Relaxed structures: BaPtIn3

One point defect at a time was put into BaPtIn3: In vacancy (next to 4 Pt); Pt vacancy; In interstitial. The perfect cell has 30 atoms. Its lattice was held, and the atoms relaxed.

BaPtIn3 (P4/nmm), relaxed in r2SCAN:
{"group": "P4/nmm", "origin": 2, "cell": {"a": 4.859, "c": 11.444}, "sites": [["Ba", "2c", 0.25, 0.25, 0.7615], ["In", "2a", 0.25, 0.75, 0], ["In", "2b", 0.25, 0.75, 0.5], ["In", "2c", 0.25, 0.25, 0.3422], ["Pt", "2c", 0.25, 0.25, 0.1098]]}

BaPtIn3 (P4/nmm), relaxed in PBEsol:
{"group": "P4/nmm", "origin": 2, "cell": {"a": 4.801, "c": 11.389}, "sites": [["Ba", "2c", 0.25, 0.25, 0.7624], ["In", "2a", 0.25, 0.75, 0], ["In", "2b", 0.25, 0.75, 0.5], ["In", "2c", 0.25, 0.25, 0.3428], ["Pt", "2c", 0.25, 0.25, 0.1116]]}

A neutral In vacancy (next to 4 Pt) in BaPtIn3 (P4/nmm), 30-atom cell, relaxed in r2SCAN:
{"group": "C222", "cell": {"a": 6.872, "b": 20.616, "c": 11.444}, "sites": [["Ba", "4k", 0.25, 0.25, 0.2382], ["Ba", "8l", 0.2386, 0.0789, 0.7703], ["In", "2b", 0, 0.5, 0], ["In", "2c", 0, 0.5, 0.5], ["In", "2d", 0, 0, 0.5], ["In", "4g", 0, 0.1639, 0], ["In", "4g", 0, 0.3322, 0], ["In", "4h", 0, 0.167, 0.5], ["In", "4h", 0, 0.3324, 0.5], ["In", "4k", 0.25, 0.25, 0.6598], ["In", "8l", 0.2466, 0.416, 0.3449], ["Pt", "4k", 0.25, 0.25, 0.8921], ["Pt", "8l", 0.2402, 0.414, 0.1126]]}

A neutral In vacancy (next to 4 Pt) in BaPtIn3 (P4/nmm), 30-atom cell, relaxed in PBEsol:
{"group": "C222", "cell": {"a": 6.79, "b": 20.37, "c": 11.389}, "sites": [["Ba", "4k", 0.25, 0.25, 0.2365], ["Ba", "8l", 0.2381, 0.0786, 0.7712], ["In", "2b", 0, 0.5, 0], ["In", "2c", 0, 0.5, 0.5], ["In", "2d", 0, 0, 0.5], ["In", "4g", 0, 0.1639, 0], ["In", "4g", 0, 0.3332, 0], ["In", "4h", 0, 0.1671, 0.5], ["In", "4h", 0, 0.3321, 0.5], ["In", "4k", 0.25, 0.25, 0.6602], ["In", "8l", 0.2464, 0.4159, 0.3447], ["Pt", "4k", 0.25, 0.25, 0.8916], ["Pt", "8l", 0.2439, 0.4154, 0.1132]]}

A neutral Pt vacancy in BaPtIn3 (P4/nmm), 30-atom cell, relaxed in r2SCAN:
{"group": "Cmm2", "cell": {"a": 6.872, "b": 20.616, "c": 11.444}, "sites": [["Ba", "2a", 0, 0, 0.241], ["Ba", "2b", 0, 0.5, 0.7603], ["Ba", "4e", 0, 0.1694, 0.7589], ["Ba", "4e", 0, 0.3323, 0.2409], ["In", "2a", 0, 0, 0.6663], ["In", "2b", 0, 0.5, 0.3366], ["In", "4c", 0.25, 0.25, 0.5005], ["In", "4c", 0.25, 0.25, 0.9991], ["In", "4e", 0, 0.1671, 0.3422], ["In", "4e", 0, 0.3351, 0.6564], ["In", "8f", 0.2477, 0.0814, 0.4994], ["In", "8f", 0.2487, 0.0839, 0.0027], ["Pt", "2b", 0, 0.5, 0.1032], ["Pt", "4e", 0, 0.1652, 0.1094], ["Pt", "4e", 0, 0.3349, 0.8904]]}

A neutral Pt vacancy in BaPtIn3 (P4/nmm), 30-atom cell, relaxed in PBEsol:
{"group": "Cmm2", "cell": {"a": 6.79, "b": 20.37, "c": 11.389}, "sites": [["Ba", "2a", 0, 0, 0.2411], ["Ba", "2b", 0, 0.5, 0.7588], ["Ba", "4e", 0, 0.1706, 0.7596], ["Ba", "4e", 0, 0.3341, 0.2362], ["In", "2a", 0, 0, 0.6764], ["In", "2b", 0, 0.5, 0.341], ["In", "4c", 0.25, 0.25, 0.5004], ["In", "4c", 0.25, 0.25, 0.9983], ["In", "4e", 0, 0.1678, 0.3419], ["In", "4e", 0, 0.3355, 0.657], ["In", "8f", 0.2436, 0.0813, 0.9981], ["In", "8f", 0.2437, 0.0814, 0.5019], ["Pt", "2b", 0, 0.5, 0.1078], ["Pt", "4e", 0, 0.1646, 0.1097], ["Pt", "4e", 0, 0.3363, 0.8902]]}

A neutral In interstitial in BaPtIn3 (P4/nmm), 30-atom cell, relaxed in r2SCAN:
31
Lattice="4.8592 4.8592 0 -9.7183 4.8592 0 0 0 11.4442" pbc="T T T"
In -0.003 4.908 0.095
In -2.429 7.234 0.052
In -0.098 0.098 0.172
In -2.386 2.531 0.151
In 2.408 2.588 0.223
In -4.753 4.935 0.155
Pt -4.861 2.477 1.307
Pt -4.844 7.368 1.337
Pt 0.002 2.512 1.402
Ba -7.307 4.89 2.812
Ba -2.411 4.973 2.839
Ba 2.407 4.968 2.813
In -4.834 2.53 3.952
In -0.033 2.531 4.016
In -4.898 7.349 3.969
In -0.081 0.073 5.707
In 2.392 2.604 5.706
In -4.794 4.929 5.734
In -2.425 7.306 5.724
In -2.434 2.492 5.755
In 0.031 4.978 5.752
In -7.323 4.952 7.254
In -2.35 4.904 7.524
In 2.423 4.957 7.556
Pt -2.423 7.388 8.598
Ba -4.469 2.502 8.841
Ba -0.014 2.522 8.773
Ba -5.229 7.41 8.768
In -7.315 4.915 10.082
Pt -2.387 4.862 10.184
Pt 2.411 4.943 10.249

A neutral In interstitial in BaPtIn3 (P4/nmm), 30-atom cell, relaxed in PBEsol:
31
Lattice="4.8013 4.8013 0 -9.6026 4.8013 0 0 0 11.3887" pbc="T T T"
In -2.356 2.503 0.145
In -0.006 4.847 0.089
In -4.702 4.878 0.148
In -2.399 7.159 0.064
In -0.092 0.099 0.17
In 2.379 2.552 0.215
Pt -4.801 2.447 1.312
Pt -4.785 7.282 1.344
Pt 0.003 2.483 1.414
Ba -7.222 4.839 2.796
Ba -2.382 4.91 2.817
Ba 2.375 4.909 2.788
In -4.783 2.507 3.932
In -0.033 2.502 4.005
In -4.837 7.263 3.952
In -0.085 0.071 5.681
In -2.411 2.449 5.72
In 2.367 2.572 5.681
In -4.736 4.872 5.711
In 0.035 4.923 5.716
In -2.397 7.215 5.695
In -7.238 4.898 7.226
In -2.311 4.819 7.473
In 2.391 4.894 7.521
Pt -2.392 7.285 8.559
Ba -0.015 2.489 8.739
Ba -5.173 7.329 8.738
Ba -4.405 2.471 8.809
In -7.229 4.865 10.025
Pt -2.361 4.815 10.116
Pt 2.383 4.886 10.186
